Relaxed point defects in Zr4Nb2Al9Mg2Sc2 (P-6m2)

Each is one defect in a periodic cell, named by the atoms that it adds and removes. Nearby atoms may have rearranged, and its site needn't be the most stable one. Unless it was free, the lattice is the bulk crystal's, which may come from another functional.

One Sc vacancy (Al27Mg6Nb6Sc5Zr12, net moment 4.2 μB), relaxed in r2SCAN:
56
Lattice="-8.082 -4.6662 0 8.082 -4.6662 0 0 0 13.9636" pbc="T T T"
Zr 0 -3.111 0.002
Zr 5.388 -3.111 0.002
Nb -8.076 -4.662 1.255
Nb -2.701 -4.662 1.255
Nb 2.694 -4.674 1.255
Al -1.371 -7.005 2.546
Al 1.358 -7.006 2.495
Al -5.388 -4.653 2.495
Al -0.007 -4.642 2.546
Al 5.395 -4.642 2.546
Al 1.33 -2.351 2.546
Al 4.058 -2.351 2.546
Al -4.052 -2.34 2.495
Al -1.323 -2.339 2.546
Zr 2.694 -4.744 4.246
Zr -8.015 -4.627 4.246
Zr -2.761 -4.627 4.246
Mg -5.388 -6.213 4.803
Mg 0.007 -6.226 4.803
Mg -2.701 -1.56 4.803
Sc 0 -3.111 5.363
Sc 5.388 -3.111 5.363
Al -0.049 -7.841 7.002
Al -3.961 -5.454 7.002
Al -1.389 -5.419 6.982
Al 1.378 -5.369 7.002
Al 4.01 -5.369 7.002
Al -2.645 -3.175 7.002
Al 2.694 -3.16 6.982
Al -1.305 -0.753 6.982
Al 1.267 -0.788 7.002
Sc -5.388 -3.111 8.44
Sc 0 -3.111 8.619
Sc 5.388 -3.111 8.619
Mg -5.388 -6.211 9.17
Mg 0.009 -6.227 9.17
Mg -2.703 -1.561 9.17
Zr -8.076 -4.663 9.725
Zr -2.7 -4.663 9.725
Zr 2.694 -4.673 9.725
Al -1.368 -7.011 11.423
Al 1.37 -7.013 11.413
Al -5.388 -4.639 11.413
Al 0 -4.642 11.423
Al 5.388 -4.642 11.423
Al -4.064 -2.347 11.413
Al -1.326 -2.345 11.423
Al 1.326 -2.345 11.423
Al 4.062 -2.345 11.423
Nb -8.08 -4.665 12.723
Nb -2.696 -4.665 12.723
Nb 2.694 -4.669 12.723
Zr -5.388 -3.111 13.947
Zr -0.007 -6.218 13.955
Zr -2.687 -1.552 13.955
Zr 2.694 -1.563 13.955

One Mg vacancy (Al27Mg5Nb6Sc6Zr12, net moment 7.9 μB), relaxed in r2SCAN:
56
Lattice="-8.082 -4.6662 0 8.082 -4.6662 0 0 0 13.9636" pbc="T T T"
Zr -2.682 -7.77 0.012
Zr 2.682 -7.77 0.012
Zr 0 -6.222 0.028
Zr 0 -3.124 0.012
Zr -2.694 -1.555 0.009
Zr 2.694 -1.555 0.009
Nb 0 -9.321 1.255
Nb -2.684 -4.672 1.255
Nb 2.684 -4.672 1.255
Al -4.009 -7.007 2.543
Al 4.009 -7.007 2.543
Al -5.397 -4.634 2.543
Al 5.397 -4.634 2.543
Al -1.324 -2.357 2.543
Al 1.324 -2.357 2.543
Al -1.34 -6.995 2.647
Al 1.34 -6.995 2.647
Al 0 -4.674 2.647
Zr -2.699 -4.663 4.21
Zr 2.699 -4.663 4.21
Zr 0 -0.006 4.21
Mg -2.694 -1.555 4.796
Mg 2.694 -1.555 4.796
Sc -5.372 -3.12 5.348
Sc 0 -3.092 5.348
Sc 5.372 -3.12 5.348
Al 0 -7.778 6.822
Al -1.348 -5.443 6.822
Al 1.348 -5.443 6.822
Al -6.787 -5.385 6.979
Al -3.964 -5.428 6.979
Al 3.964 -5.428 6.979
Al 6.787 -5.385 6.979
Al -2.669 -3.186 6.979
Al 2.669 -3.186 6.979
Sc -2.692 -7.776 8.583
Sc 2.692 -7.776 8.583
Sc 0 -3.113 8.583
Mg 0 -6.222 9.104
Mg -2.694 -1.555 9.165
Mg 2.694 -1.555 9.165
Zr -2.693 -4.667 9.744
Zr 2.693 -4.667 9.744
Zr 0 0.001 9.744
Al -4.019 -7.011 11.432
Al -1.363 -7.008 11.415
Al 1.363 -7.008 11.415
Al 4.019 -7.011 11.432
Al -5.389 -4.641 11.432
Al 0 -4.648 11.415
Al 5.389 -4.641 11.432
Al -1.326 -2.346 11.432
Al 1.326 -2.346 11.432
Nb 0 -9.326 12.738
Nb -2.689 -4.669 12.738
Nb 2.689 -4.669 12.738

One Zr vacancy (Al27Mg6Nb6Sc6Zr11, net moment 4.2 μB), relaxed in r2SCAN:
56
Lattice="-8.082 -4.6662 0 8.082 -4.6662 0 0 0 13.9636" pbc="T T T"
Zr 0 -6.219 0.01
Zr -5.388 -3.111 0.007
Zr 0 -3.11 0.007
Zr 5.388 -3.111 0.007
Zr -2.696 -1.557 0.01
Zr 2.696 -1.557 0.01
Nb -2.694 -4.666 1.219
Nb 2.694 -4.666 1.219
Nb 0 0 1.356
Al -1.391 -6.965 2.508
Al 1.391 -6.965 2.508
Al -5.336 -4.645 2.508
Al 5.336 -4.645 2.508
Al -1.355 -2.389 2.508
Al 1.355 -2.389 2.508
Al 0 -4.641 2.552
Al -4.062 -2.345 2.552
Al 4.062 -2.345 2.552
Zr -2.694 -4.666 4.225
Zr 2.694 -4.666 4.225
Mg 0 -6.267 4.785
Mg -2.655 -1.533 4.785
Mg 2.655 -1.533 4.785
Sc -5.4 -3.118 5.36
Sc 0 -3.096 5.36
Sc 5.4 -3.118 5.36
Al -3.995 -5.416 6.969
Al -1.394 -5.418 6.969
Al 1.394 -5.418 6.969
Al 3.995 -5.416 6.969
Al -2.693 -3.164 6.969
Al 2.693 -3.164 6.969
Al 0 -7.835 7.09
Al -1.296 -0.749 7.09
Al 1.296 -0.749 7.09
Sc -5.401 -3.118 8.597
Sc 0 -3.096 8.597
Sc 5.401 -3.118 8.597
Mg 0 -6.2 9.197
Mg -2.713 -1.566 9.197
Mg 2.713 -1.566 9.197
Zr -2.694 -4.666 9.732
Zr 2.694 -4.666 9.732
Zr 0 0 9.838
Al -1.371 -7.006 11.44
Al 1.371 -7.006 11.44
Al -5.382 -4.642 11.44
Al 0 -4.64 11.432
Al 5.382 -4.642 11.44
Al -1.329 -2.35 11.44
Al 1.329 -2.35 11.44
Al -4.064 -2.346 11.432
Al 4.064 -2.346 11.432
Nb -2.694 -4.666 12.704
Nb 2.694 -4.666 12.704
Nb 0 0 12.831

One Nb vacancy (Al27Mg6Nb5Sc6Zr12, net moment 4.3 μB), relaxed in r2SCAN:
56
Lattice="-8.082 -4.6662 0 8.082 -4.6662 0 0 0 13.9636" pbc="T T T"
Zr 0 -6.213 0.036
Zr -5.381 -3.107 0.032
Zr 0 -3.118 0.032
Zr 5.381 -3.107 0.032
Zr -2.702 -1.56 0.036
Zr 2.702 -1.56 0.036
Nb -2.694 -4.666 1.247
Nb 2.694 -4.666 1.247
Zr 0 0 1.477
Al -1.416 -6.932 2.546
Al 1.416 -6.932 2.546
Al -5.295 -4.64 2.546
Al 5.295 -4.64 2.546
Al -1.371 -2.426 2.546
Al 1.371 -2.426 2.546
Al 0 -4.648 2.588
Al -4.057 -2.342 2.588
Al 4.057 -2.342 2.588
Zr -2.694 -4.666 4.251
Zr 2.694 -4.666 4.251
Mg 0 -6.28 4.811
Mg -2.643 -1.526 4.811
Mg 2.643 -1.526 4.811
Sc -5.399 -3.117 5.385
Sc 0 -3.098 5.385
Sc 5.399 -3.117 5.385
Al -3.996 -5.415 6.993
Al -1.394 -5.42 6.993
Al 1.394 -5.42 6.993
Al 3.997 -5.415 6.993
Al -2.691 -3.164 6.993
Al 2.691 -3.164 6.993
Al 0 -7.835 7.115
Al -1.297 -0.749 7.115
Al 1.297 -0.749 7.115
Sc -5.396 -3.116 8.619
Sc 0 -3.101 8.619
Sc 5.397 -3.116 8.619
Mg 0 -6.202 9.223
Mg -2.711 -1.566 9.223
Mg 2.711 -1.566 9.223
Zr -2.694 -4.666 9.762
Zr 2.694 -4.666 9.762
Zr 0 0 9.85
Al -1.367 -7.012 11.47
Al 1.367 -7.012 11.47
Al -5.389 -4.643 11.47
Al 0 -4.638 11.453
Al 5.389 -4.643 11.47
Al -4.065 -2.347 11.453
Al -1.326 -2.344 11.47
Al 1.326 -2.344 11.47
Al 4.065 -2.347 11.453
Nb -2.694 -4.666 12.73
Nb 2.694 -4.666 12.73
Nb 0 0 12.797

One Al vacancy (Al26Mg6Nb6Sc6Zr12, net moment 8.3 μB), relaxed in r2SCAN:
56
Lattice="-8.082 -4.6662 0 8.082 -4.6662 0 0 0 13.9636" pbc="T T T"
Zr -2.686 -7.78 0
Zr 2.681 -7.77 0
Zr 0.008 -6.226 0
Zr 5.388 -6.218 0
Zr 0.006 -3.116 0
Zr 2.691 -1.557 0
Nb -8.078 -4.663 1.24
Nb -2.692 -4.668 1.231
Nb 2.694 -4.671 1.24
Al 4.016 -7.007 2.537
Al 5.391 -4.65 2.543
Al -5.394 -4.641 2.537
Al 4.062 -2.358 2.528
Al -1.315 -2.338 2.528
Al 1.335 -2.344 2.543
Al -1.361 -7.014 2.556
Al 1.356 -7.004 2.589
Al 0.005 -4.647 2.556
Zr -2.718 -4.652 4.144
Zr 0.006 -9.315 4.239
Zr 2.682 -4.68 4.239
Mg -5.33 -6.219 4.807
Mg -2.668 -1.607 4.807
Mg -0.114 -6.156 4.914
Sc 5.375 -3.2 5.329
Sc 0.071 -3.055 5.329
Sc -5.347 -3.135 5.369
Al 0.047 -7.868 6.982
Al -3.743 -5.525 6.982
Al 4.023 -5.487 6.982
Al -6.706 -5.407 6.982
Al 1.45 -5.439 6.982
Al -2.475 -3.329 6.982
Al 2.759 -3.195 6.982
Al -1.242 -0.792 6.982
Sc 5.375 -3.2 8.635
Sc -5.347 -3.135 8.595
Sc 0.071 -3.055 8.635
Mg -0.114 -6.156 9.049
Mg -5.33 -6.219 9.157
Mg -2.668 -1.607 9.157
Zr 0.006 -9.315 9.724
Zr 2.682 -4.68 9.724
Zr -2.718 -4.652 9.819
Al -1.361 -7.014 11.407
Al 1.356 -7.004 11.375
Al 4.016 -7.007 11.427
Al 5.391 -4.65 11.421
Al -5.394 -4.641 11.427
Al 0.005 -4.647 11.407
Al 4.062 -2.358 11.435
Al -1.315 -2.338 11.435
Al 1.335 -2.344 11.421
Nb -8.078 -4.663 12.724
Nb -2.692 -4.668 12.733
Nb 2.694 -4.671 12.724
